Relaxed structures from a DFT study of these cases:
- a Ge dangling bond (backed by three Ge) with added H near the interface of GeO2 on Ge(001) (model 2)
- a Ge dangling bond (backed by three Ge) near the interface of GeO2 on Ge(001) (model 2)

They can include metastable forms and reference structures, such as a clean host or a free molecule. Learned potentials proposed many of the starting structures, and made any amorphous part.

A periodic cell (Ge124H5O64, net moment 1 μB), relaxed in HSE06:
193
Lattice="11.3532 0 0 0 11.3532 0 -0.3471 0.6245 28.2975" pbc="T T T"
O 11.106 2.531 0.085
Ge 4.571 4.337 0.101
O 6.188 8.181 0.132
Ge 7.637 1.695 0.179
O 0.639 8.383 0.177
O 3.954 9.804 0.337
O 9.835 10.174 0.891
O 9.531 4.523 1.025
Ge 5.185 8.984 1.331
Ge 2.9 5.73 1.393
Ge 5.857 2.844 1.549
Ge 11.052 9.029 1.533
Ge 8.394 5.737 1.643
Ge 8.69 11.358 1.62
Ge 2.241 0.78 1.764
Ge 0.371 2.465 1.752
Ge 1.363 4.455 2.816
Ge 4.113 7.297 2.84
Ge 9.796 7.334 2.849
Ge 6.869 10.174 2.788
Ge 4.188 1.67 2.959
Ge 1.274 10.242 2.995
Ge 9.908 1.52 3.11
Ge 6.962 4.404 3.074
Ge 11.252 5.878 4.235
Ge 8.272 8.703 4.22
Ge 5.561 0.192 4.347
Ge 2.799 3.163 4.332
Ge 2.703 8.708 4.288
Ge 8.446 3.006 4.412
Ge 5.533 5.923 4.357
Ge 11.249 0.144 4.56
Ge 1.383 1.693 5.738
Ge 9.884 4.464 5.749
Ge 1.288 7.291 5.724
Ge 4.145 10.095 5.746
Ge 9.682 10.069 5.738
Ge 6.976 1.603 5.79
Ge 4.142 4.522 5.822
Ge 6.992 7.299 5.764
Ge 2.763 0.258 7.114
Ge 11.121 8.662 7.099
Ge 8.383 0.174 7.205
Ge -0.06 3.047 7.186
Ge 5.569 3.052 7.189
Ge 2.7 5.907 7.216
Ge 8.433 5.864 7.155
Ge 5.574 8.704 7.193
Ge 1.014 10.392 8.281
Ge 4.158 1.613 8.614
Ge 9.826 1.624 8.579
Ge 1.324 4.447 8.643
Ge 7.027 4.441 8.598
Ge 4.238 7.213 8.62
Ge 9.83 7.248 8.629
Ge 6.986 10.119 8.632
H 2.012 9.367 9.211
Ge 11.209 0.241 10.028
Ge 8.428 3.034 9.99
Ge 5.622 5.808 10.05
Ge 8.395 8.66 10.023
Ge 5.585 11.563 10.026
Ge 2.753 3.024 10.054
Ge -0.097 5.84 10.059
Ge 2.982 8.484 10.217
Ge 7.003 1.647 11.428
Ge 9.847 10.064 11.404
Ge 1.342 1.597 11.478
Ge 4.188 4.413 11.501
Ge 9.831 4.401 11.463
Ge 1.362 7.212 11.482
Ge 6.991 7.264 11.491
Ge 4.225 10.136 11.47
Ge 8.391 11.497 12.749
Ge -0.058 8.657 12.83
Ge -0.087 3.017 12.907
Ge 2.779 5.849 12.912
Ge 8.411 5.807 12.882
Ge 5.57 8.713 12.894
Ge 2.798 11.519 12.873
Ge 5.614 3.015 12.95
Ge 9.784 1.502 14.182
Ge 9.926 7.178 14.237
Ge 1.396 10.043 14.23
Ge 6.99 10.166 14.241
Ge 1.351 4.479 14.316
Ge 4.234 1.521 14.354
Ge 7.003 4.461 14.418
Ge 4.142 7.32 14.356
Ge 8.315 8.538 15.427
Ge -0.055 11.473 15.507
Ge 8.407 2.892 15.637
Ge 2.803 3.039 15.601
Ge -0.089 5.839 15.82
Ge 5.865 6.268 15.776
Ge 2.695 8.671 15.817
Ge 5.641 11.443 15.854
O 7.139 7.426 16.119
H 3.641 3.894 16.561
Ge 1.191 1.73 16.803
O 8.909 9.245 16.914
Ge 10.118 3.978 16.956
Ge 7.064 1.601 17.195
Ge 1.077 7.455 17.31
Ge 4.054 10.104 17.267
Ge 10.408 10.064 17.27
O 0.053 2.898 17.524
O 5.274 6.186 17.453
O 0.103 8.801 17.923
O 5.938 2.726 18.041
Ge 2.601 0.519 18.373
O 9.225 4.263 18.453
O 4.588 8.899 18.483
O 9.997 11.247 18.495
O 1.664 6.589 18.746
Ge 5.312 7.336 18.783
Ge 8.37 0.446 18.913
O 7.342 10.364 18.965
O 3.371 1.971 19.082
Ge 5.009 2.382 19.478
O 1.643 10.973 19.537
O 6.806 7.721 19.619
O 4.418 6.39 19.962
Ge 9.844 4.244 20.075
O 5.668 0.917 20.165
H 8.521 1.159 20.251
O 10.766 5.719 20.276
Ge 1.155 5.893 20.272
Ge 7.291 9.255 20.289
O 10.822 2.849 20.463
O 1.843 4.286 20.547
O 5.142 3.634 20.66
O 8.43 4.017 21.047
O 8.854 9.071 21.009
Ge 5.021 5.286 21.165
Ge 1.091 11.252 21.159
Ge 0.928 3.044 21.401
O 10.742 11.047 21.388
O 1.676 1.494 21.577
O 1.573 6.891 21.638
O 6.346 9.985 21.587
Ge 5.71 11.592 21.763
O 6.512 5.829 21.87
O 1.788 9.957 22.068
O 3.98 8.295 22.332
Ge 9.737 9.927 22.254
Ge 7.868 4.902 22.427
O 3.858 5.386 22.456
O 4.167 11.312 22.503
O 6.479 1.437 22.738
Ge 2.982 6.87 22.661
Ge 3.329 9.838 22.824
O 9.206 5.893 22.916
O 0.496 3.592 22.994
O 10.382 8.584 23.144
O 8.788 10.945 23.312
O 7.425 3.887 23.758
Ge 9.344 7.36 23.831
O 7.699 7.952 24
Ge 6.705 2.372 24.179
O 0.629 11.07 24.266
O 2.639 6.981 24.371
H 1.372 10.467 24.43
O 3.031 9.766 24.562
Ge 0.907 3.285 24.653
O 2.559 2.731 24.76
Ge 8.456 11.23 24.999
O 5.325 2.794 25.141
O 7.84 1.503 25.17
O 10.212 7.077 25.293
O 0.687 4.827 25.394
O 5.113 8.132 25.374
Ge 3.367 8.228 25.363
Ge 6.819 8.497 25.408
O -0.118 2.131 25.463
O 7.144 10.21 25.558
Ge 0.102 11.775 25.758
Ge 3.804 2.752 25.968
O 9.84 11.144 26.063
Ge 10.769 5.703 26.177
O 9.377 4.708 26.54
O 7.523 7.584 26.713
O 2.511 8.189 26.862
O 3.808 1.312 26.967
O 3.52 4.138 26.996
O 1.24 11.375 27.023
H 6.62 1.835 27.204
O 0.167 6.381 27.585
O 5.353 6.104 27.669
Ge 1.308 7.632 28.041
Ge 2.66 11.803 27.99
Ge 9.169 3.885 28.073
Ge 6.603 7.243 28.159

A periodic cell (Ge124H5O64, net moment 1 μB), relaxed in HSE06:
193
Lattice="11.3532 0 0 0 11.3532 0 -0.3471 0.6245 28.2975" pbc="T T T"
O 11.13 2.508 0.087
Ge 4.589 4.32 0.108
O 6.228 8.167 0.144
Ge 7.662 1.673 0.193
O 0.674 8.363 0.194
O 4.003 9.798 0.335
O 9.866 10.153 0.897
O 9.558 4.504 1.031
Ge 5.218 8.966 1.339
Ge 2.917 5.697 1.411
Ge 11.081 9.009 1.545
Ge 5.878 2.828 1.554
Ge 8.418 5.718 1.641
Ge 8.723 11.335 1.632
Ge 2.267 0.75 1.764
Ge 0.4 2.432 1.751
Ge 1.388 4.404 2.84
Ge 4.13 7.287 2.834
Ge 6.915 10.148 2.808
Ge 9.823 7.31 2.854
Ge 4.214 1.639 2.96
Ge 1.305 10.218 3.005
Ge 9.942 1.498 3.119
Ge 6.988 4.388 3.074
Ge 11.275 5.848 4.234
Ge 5.594 0.172 4.348
Ge 5.559 5.921 4.341
Ge 2.73 8.686 4.302
Ge 8.326 8.681 4.255
Ge 8.477 2.989 4.409
Ge 2.819 3.098 4.367
Ge 11.285 0.124 4.569
Ge 1.297 7.264 5.722
Ge 4.174 10.088 5.747
Ge 1.415 1.624 5.806
Ge 7.006 1.593 5.785
Ge 9.909 4.442 5.753
Ge 4.165 4.517 5.792
Ge 7.015 7.279 5.772
Ge 9.745 10.05 5.774
Ge 11.2 8.653 7.149
Ge 2.796 0.169 7.201
Ge 8.415 0.165 7.202
Ge -0.037 3.028 7.199
Ge 5.591 3.066 7.152
Ge 8.456 5.845 7.159
Ge 2.715 5.877 7.195
Ge 5.591 8.69 7.189
Ge 1.301 10.079 8.537
Ge 4.218 1.627 8.584
Ge 9.881 1.581 8.595
Ge 7.034 4.435 8.584
Ge 4.191 7.239 8.597
Ge 9.853 7.231 8.62
Ge 7.029 10.096 8.619
Ge 1.349 4.429 8.651
Ge 2.709 8.626 9.934
Ge 5.683 0.252 9.98
Ge 8.454 3.021 9.989
Ge 5.604 5.822 10.029
Ge 8.42 8.644 10.022
Ge -0.049 11.519 10.033
Ge 2.771 2.991 10.061
Ge -0.088 5.832 10.057
H 2.853 11.433 10.182
Ge 3.822 10.481 11.064
Ge 7.032 1.663 11.445
Ge 1.358 7.264 11.426
Ge 9.846 10.08 11.403
Ge 1.317 1.618 11.514
Ge 4.18 4.425 11.487
Ge 9.811 4.431 11.454
Ge 6.945 7.296 11.466
Ge 5.403 8.77 12.739
Ge -0.064 8.673 12.819
Ge 8.387 11.497 12.765
Ge -0.131 3.049 12.904
Ge 5.605 3.032 12.942
Ge 8.373 5.846 12.88
Ge 2.773 5.892 12.875
Ge 2.766 11.583 12.966
Ge 6.861 10.155 14.128
Ge 9.771 1.516 14.192
Ge 9.91 7.209 14.222
Ge 1.385 10.043 14.248
Ge 1.325 4.521 14.274
Ge 4.128 7.364 14.33
Ge 4.244 1.565 14.397
Ge 6.989 4.476 14.41
Ge 8.247 8.575 15.35
Ge -0.033 11.519 15.509
Ge 8.384 2.899 15.645
Ge 2.798 3.116 15.594
Ge -0.116 5.85 15.802
Ge 5.867 6.311 15.77
Ge 2.669 8.671 15.838
Ge 5.64 11.436 15.849
O 7.188 7.41 16.14
H 3.611 3.996 16.554
O 8.79 9.512 16.73
Ge 1.204 1.784 16.796
Ge 10.098 3.991 16.953
Ge 7.056 1.588 17.198
Ge 10.359 10.116 17.226
Ge 1.017 7.463 17.302
Ge 4.038 10.116 17.27
O 5.239 6.247 17.434
O 0.042 2.923 17.526
O -0.08 8.741 17.853
O 5.908 2.702 18.032
Ge 2.59 0.542 18.365
O 9.211 4.284 18.451
O 4.575 8.933 18.509
O 9.979 11.251 18.503
O 1.614 6.639 18.759
Ge 5.291 7.363 18.793
Ge 8.354 0.447 18.927
O 7.345 10.354 18.992
O 3.356 1.972 19.115
Ge 5.001 2.377 19.487
O 1.598 10.986 19.498
O 6.786 7.725 19.635
O 4.403 6.391 19.956
Ge 9.821 4.256 20.076
O 5.661 0.915 20.18
H 8.508 1.167 20.261
O 10.737 5.731 20.29
Ge 1.125 5.909 20.277
Ge 7.283 9.251 20.318
O 10.796 2.86 20.47
O 1.814 4.298 20.528
O 5.149 3.642 20.652
O 8.4 4.03 21.039
O 8.839 9.049 21.044
Ge 1.074 11.252 21.135
Ge 5.011 5.29 21.162
Ge 0.913 3.05 21.391
O 10.73 11.035 21.384
O 1.656 1.495 21.555
O 6.335 9.985 21.611
O 1.552 6.891 21.652
Ge 5.701 11.593 21.78
O 6.491 5.835 21.888
O 1.791 9.961 22.034
O 3.965 8.288 22.33
Ge 9.738 9.919 22.269
Ge 7.854 4.907 22.429
O 3.837 5.377 22.443
O 4.16 11.311 22.524
Ge 2.969 6.863 22.664
O 6.477 1.436 22.75
Ge 3.317 9.834 22.821
O 9.198 5.892 22.914
O 0.508 3.59 22.993
O 10.392 8.579 23.158
O 8.796 10.943 23.326
O 7.431 3.886 23.762
Ge 9.348 7.354 23.835
O 7.707 7.958 24.003
Ge 6.715 2.371 24.19
O 0.624 11.05 24.264
O 2.647 6.964 24.378
H 1.359 10.436 24.425
O 3.007 9.746 24.557
Ge 0.924 3.276 24.65
O 2.577 2.727 24.757
Ge 8.467 11.228 25.014
O 7.852 1.502 25.178
O 5.34 2.797 25.157
O 10.216 7.059 25.296
O 0.7 4.816 25.395
O 5.116 8.145 25.37
Ge 3.37 8.217 25.366
Ge 6.825 8.496 25.413
O -0.096 2.119 25.462
O 7.158 10.206 25.577
Ge 0.118 11.762 25.76
Ge 3.815 2.745 25.973
O 9.852 11.145 26.078
Ge 10.779 5.687 26.179
O 9.392 4.687 26.547
O 7.53 7.563 26.704
O 2.532 8.165 26.876
O 3.823 1.3 26.963
O 3.526 4.125 27.007
O 1.266 11.354 27.016
H 6.648 1.81 27.218
O 0.175 6.367 27.588
O 5.36 6.096 27.674
Ge 2.684 11.782 27.988
Ge 9.192 3.864 28.08
Ge 1.328 7.603 28.053
Ge 6.625 7.222 28.158

A periodic cell (Ge124H5O64, charge -1), relaxed in HSE06:
193
Lattice="11.3532 0 0 0 11.3532 0 -0.3471 0.6245 28.2975" pbc="T T T"
O 11.116 2.525 0.091
Ge 4.581 4.328 0.112
O 6.207 8.18 0.133
Ge 7.646 1.684 0.203
O 0.652 8.364 0.184
O 3.994 9.809 0.334
O 9.853 10.159 0.886
O 9.545 4.532 1.02
Ge 5.207 8.973 1.346
Ge 2.907 5.703 1.417
Ge 11.067 9.017 1.544
Ge 5.864 2.839 1.564
Ge 8.71 11.338 1.631
Ge 8.4 5.727 1.662
Ge 2.257 0.769 1.775
Ge 0.383 2.443 1.761
Ge 1.375 4.418 2.845
Ge 4.127 7.284 2.84
Ge 6.906 10.156 2.814
Ge 9.81 7.323 2.864
Ge 4.201 1.655 2.978
Ge 1.292 10.229 3.001
Ge 9.916 1.506 3.121
Ge 6.972 4.392 3.094
Ge 11.258 5.855 4.242
Ge 2.716 8.69 4.288
Ge 8.315 8.689 4.272
Ge 5.606 0.196 4.356
Ge 8.445 2.98 4.434
Ge 2.822 3.143 4.378
Ge 5.53 5.906 4.368
Ge 11.263 0.132 4.563
Ge 1.289 7.272 5.72
Ge 4.179 10.084 5.717
Ge 6.951 1.635 5.841
Ge 1.395 1.655 5.77
Ge 9.886 4.445 5.759
Ge 6.999 7.276 5.776
Ge 9.743 10.053 5.794
Ge 4.203 4.475 5.864
Ge 2.733 11.488 7.108
Ge 8.395 0.18 7.189
Ge -0.046 3.04 7.2
Ge 8.412 5.822 7.171
Ge 2.726 5.9 7.177
Ge 11.183 8.629 7.171
Ge 5.581 8.697 7.191
Ge 5.403 2.881 7.33
Ge 6.95 4.393 8.54
Ge 1.273 10.098 8.517
Ge 9.847 1.6 8.589
Ge 1.32 4.495 8.628
Ge 9.808 7.219 8.624
Ge 4.159 7.282 8.613
Ge 7.019 10.111 8.618
Ge 3.821 1.27 8.958
H 2.876 0.343 9.949
Ge 8.424 3.051 9.967
Ge 5.602 5.844 10.01
Ge 2.726 8.734 9.955
Ge 8.406 8.657 10.019
Ge -0.075 11.539 10.004
Ge 2.702 3.111 10.094
Ge -0.108 5.856 10.059
Ge 5.66 11.515 10.07
Ge 7.027 1.667 11.429
Ge 1.363 7.301 11.4
Ge 4.155 10.116 11.391
Ge 9.846 10.088 11.395
Ge 1.317 1.619 11.477
Ge 9.822 4.407 11.454
Ge 4.187 4.467 11.494
Ge 6.973 7.269 11.474
Ge -0.07 8.673 12.817
Ge 5.484 8.683 12.838
Ge 2.801 11.539 12.838
Ge 8.386 11.506 12.753
Ge -0.127 3.011 12.904
Ge 5.604 3.036 12.931
Ge 8.401 5.822 12.865
Ge 2.764 5.917 12.867
Ge 9.764 1.507 14.201
Ge 9.907 7.204 14.228
Ge 1.397 10.067 14.205
Ge 6.916 10.155 14.162
Ge 4.218 1.54 14.333
Ge 1.323 4.517 14.252
Ge 6.996 4.475 14.405
Ge 4.123 7.319 14.377
Ge 8.266 8.568 15.378
Ge 2.796 3.095 15.549
Ge -0.035 11.502 15.498
Ge 8.387 2.904 15.64
Ge -0.102 5.85 15.794
Ge 5.866 6.278 15.778
Ge 2.671 8.694 15.813
Ge 5.624 11.445 15.819
O 7.134 7.446 16.135
H 3.634 3.948 16.512
Ge 1.204 1.777 16.773
O 8.842 9.405 16.808
Ge 10.11 3.992 16.943
Ge 7.047 1.59 17.172
Ge 10.39 10.095 17.236
Ge 1.046 7.465 17.292
Ge 4.048 10.114 17.255
O 0.049 2.917 17.517
O 5.292 6.182 17.466
O -0.006 8.76 17.89
O 5.922 2.706 18.04
Ge 2.597 0.543 18.346
O 9.232 4.286 18.452
O 4.588 8.907 18.476
O 9.985 11.244 18.498
O 1.642 6.62 18.746
Ge 5.313 7.347 18.78
Ge 8.357 0.449 18.894
O 7.334 10.364 18.98
O 3.355 1.98 19.102
Ge 4.999 2.376 19.48
O 1.603 11.004 19.496
O 6.8 7.726 19.634
O 4.417 6.401 19.964
Ge 9.85 4.248 20.07
O 5.639 0.908 20.179
H 8.503 1.171 20.23
O 10.767 5.722 20.296
Ge 1.154 5.907 20.267
Ge 7.289 9.259 20.303
O 10.83 2.854 20.458
O 1.847 4.298 20.537
O 5.15 3.637 20.653
O 8.439 4.014 21.049
O 8.85 9.067 21.027
Ge 1.09 11.26 21.133
Ge 5.025 5.288 21.155
Ge 0.938 3.051 21.391
O 10.746 11.043 21.394
O 1.677 1.496 21.572
O 1.58 6.893 21.641
O 6.344 9.987 21.604
Ge 5.71 11.594 21.779
O 6.516 5.825 21.867
O 1.813 9.968 22.028
O 3.982 8.296 22.338
Ge 9.743 9.925 22.263
Ge 7.873 4.901 22.425
O 3.866 5.384 22.45
O 4.187 11.311 22.561
O 6.496 1.446 22.732
Ge 2.99 6.866 22.663
Ge 3.329 9.838 22.832
O 9.205 5.897 22.917
O 0.514 3.595 22.987
O 10.387 8.581 23.154
O 8.796 10.943 23.323
O 7.436 3.888 23.76
Ge 9.345 7.358 23.84
O 7.704 7.955 24.011
Ge 6.716 2.372 24.182
O 0.628 11.045 24.27
O 2.653 6.962 24.374
H 1.368 10.438 24.437
Ge 0.919 3.281 24.648
O 3 9.743 24.563
O 2.571 2.732 24.758
Ge 8.467 11.229 25.011
O 5.329 2.792 25.131
O 7.848 1.501 25.173
O 10.213 7.064 25.3
O -0.105 2.119 25.447
O 0.687 4.821 25.388
Ge 3.366 8.214 25.372
O 5.113 8.15 25.363
Ge 6.823 8.495 25.424
O 7.157 10.207 25.573
Ge 0.118 11.766 25.762
Ge 3.814 2.75 25.972
O 9.852 11.146 26.073
Ge 10.77 5.688 26.186
O 9.383 4.688 26.545
O 7.522 7.567 26.718
O 2.519 8.164 26.874
O 3.818 1.306 26.96
O 3.534 4.138 26.994
O 1.262 11.37 27.02
H 6.639 1.84 27.215
O 0.175 6.364 27.588
O 5.348 6.11 27.676
Ge 2.68 11.799 28.001
Ge 9.176 3.876 28.089
Ge 1.319 7.607 28.064
Ge 6.611 7.233 28.176

A periodic cell (Ge124H5O64, charge -1), relaxed in HSE06:
193
Lattice="11.3532 0 0 0 11.3532 0 -0.3471 0.6245 28.2975" pbc="T T T"
O 11.114 2.527 0.088
Ge 4.583 4.328 0.106
O 6.197 8.176 0.131
Ge 7.646 1.686 0.197
O 0.656 8.368 0.192
O 3.985 9.802 0.335
O 9.854 10.163 0.887
O 9.545 4.533 1.021
Ge 5.205 8.974 1.346
Ge 2.91 5.699 1.417
Ge 11.065 9.017 1.55
Ge 5.862 2.837 1.559
Ge 8.706 11.34 1.627
Ge 8.405 5.735 1.661
Ge 2.241 0.755 1.778
Ge 0.381 2.445 1.758
Ge 1.37 4.421 2.844
Ge 4.118 7.289 2.842
Ge 6.908 10.15 2.812
Ge 9.811 7.325 2.874
Ge 4.193 1.647 2.962
Ge 1.281 10.221 3.02
Ge 9.918 1.503 3.117
Ge 6.972 4.395 3.082
Ge 5.582 0.18 4.339
Ge 11.275 5.874 4.254
Ge 2.696 8.668 4.309
Ge 8.329 8.707 4.281
Ge 8.463 2.997 4.415
Ge 2.804 3.117 4.364
Ge 5.544 5.922 4.359
Ge 11.234 0.116 4.577
Ge 4.165 10.076 5.72
Ge 1.374 1.64 5.768
Ge 6.991 1.595 5.786
Ge 4.155 4.509 5.815
Ge 9.896 4.458 5.757
Ge 1.242 7.31 5.773
Ge 7.008 7.289 5.775
Ge 9.775 10.002 5.848
Ge 2.826 0.235 7.108
Ge -0.058 3.033 7.199
Ge 5.608 3.074 7.184
Ge 2.688 5.89 7.181
Ge 8.468 5.882 7.171
Ge 5.573 8.693 7.191
Ge 8.383 11.499 7.187
Ge 0.021 8.832 7.315
Ge 4.192 1.643 8.575
Ge 9.804 1.604 8.571
Ge 1.321 4.453 8.645
Ge 7.033 4.48 8.593
Ge 4.162 7.244 8.597
Ge 9.889 7.301 8.572
Ge 6.98 10.116 8.634
Ge 1.652 10.481 8.927
H 2.582 11.402 9.936
Ge 2.743 3.011 10.036
Ge 8.413 3.029 9.989
Ge 5.58 5.839 10.033
Ge 11.22 5.845 10.038
Ge 2.776 8.636 10.024
Ge 8.399 8.639 9.996
Ge 5.562 11.56 10.011
Ge 11.171 0.238 10.072
Ge 6.979 1.641 11.416
Ge 1.336 7.253 11.413
Ge 4.156 10.111 11.401
Ge 9.798 10.065 11.413
Ge 1.307 1.615 11.483
Ge 4.162 4.421 11.479
Ge 9.819 4.401 11.456
Ge 6.975 7.272 11.474
Ge -0.081 8.662 12.814
Ge 5.537 8.728 12.85
Ge 2.782 11.521 12.841
Ge 8.36 11.507 12.757
Ge -0.093 3.048 12.913
Ge 5.591 3.025 12.932
Ge 8.39 5.812 12.862
Ge 2.759 5.892 12.866
Ge 9.769 1.521 14.171
Ge 9.898 7.192 14.223
Ge 1.379 10.054 14.21
Ge 6.945 10.171 14.222
Ge 4.202 1.529 14.33
Ge 1.33 4.533 14.294
Ge 4.131 7.334 14.334
Ge 6.982 4.47 14.401
Ge 8.28 8.55 15.409
Ge -0.067 11.488 15.49
Ge 8.387 2.906 15.627
Ge 2.786 3.075 15.566
Ge -0.115 5.864 15.814
Ge 5.845 6.279 15.761
Ge 2.675 8.679 15.799
Ge 5.607 11.454 15.836
O 7.118 7.435 16.128
H 3.631 3.907 16.541
Ge 1.18 1.757 16.77
Ge 10.101 3.992 16.945
O 8.892 9.272 16.885
Ge 7.044 1.602 17.17
Ge 1.059 7.468 17.301
Ge 4.032 10.11 17.253
Ge 10.396 10.078 17.252
O 5.255 6.192 17.444
O 0.036 2.909 17.512
O 0.079 8.809 17.919
O 5.931 2.723 18.046
Ge 2.581 0.535 18.344
O 9.224 4.272 18.458
O 4.571 8.908 18.479
O 9.98 11.245 18.494
O 1.65 6.606 18.746
Ge 5.299 7.345 18.768
Ge 8.352 0.453 18.887
O 7.323 10.371 18.959
O 3.35 1.982 19.073
Ge 4.99 2.377 19.471
O 1.612 11.002 19.514
O 6.792 7.727 19.61
O 4.414 6.396 19.957
Ge 9.853 4.236 20.072
O 5.621 0.904 20.168
H 8.496 1.167 20.228
O 10.771 5.711 20.292
Ge 1.159 5.899 20.269
Ge 7.283 9.26 20.278
O 10.841 2.844 20.455
O 1.853 4.293 20.546
O 5.132 3.63 20.654
O 8.847 9.075 20.998
O 8.45 3.994 21.06
Ge 5.024 5.285 21.149
Ge 1.092 11.258 21.147
Ge 0.941 3.047 21.398
O 10.746 11.044 21.396
O 1.683 1.494 21.585
O 1.582 6.889 21.641
O 6.342 9.986 21.584
O 6.525 5.82 21.84
Ge 5.706 11.591 21.767
O 1.81 9.964 22.041
Ge 9.733 9.921 22.248
O 3.985 8.295 22.34
Ge 7.87 4.893 22.421
O 3.875 5.388 22.454
O 4.19 11.307 22.561
O 6.496 1.444 22.716
Ge 2.992 6.866 22.664
Ge 3.331 9.836 22.837
O 9.201 5.887 22.919
O 0.507 3.593 22.991
O 10.376 8.573 23.134
O 8.785 10.933 23.312
O 7.411 3.891 23.757
Ge 9.341 7.354 23.835
O 7.699 7.949 24.008
Ge 6.706 2.365 24.172
O 0.629 11.048 24.267
O 2.649 6.964 24.374
H 1.369 10.443 24.436
O 3.006 9.744 24.568
Ge 0.911 3.279 24.652
O 2.561 2.724 24.764
Ge 8.461 11.225 24.999
O 5.318 2.769 25.124
O 7.847 1.499 25.158
O 10.216 7.067 25.292
O -0.116 2.118 25.448
O 0.685 4.819 25.394
O 5.112 8.14 25.364
Ge 3.365 8.212 25.375
Ge 6.82 8.493 25.42
O 7.149 10.207 25.563
Ge 0.111 11.764 25.759
Ge 3.808 2.743 25.974
O 9.845 11.139 26.062
Ge 10.768 5.693 26.185
O 9.38 4.695 26.544
O 7.525 7.574 26.718
O 2.519 8.161 26.876
O 3.809 1.307 26.972
O 3.539 4.139 26.987
O 1.255 11.366 27.016
H 6.638 1.847 27.208
O 0.169 6.371 27.588
O 5.36 6.101 27.673
Ge 2.668 11.791 28.004
Ge 9.175 3.88 28.087
Ge 1.318 7.609 28.067
Ge 6.613 7.235 28.175
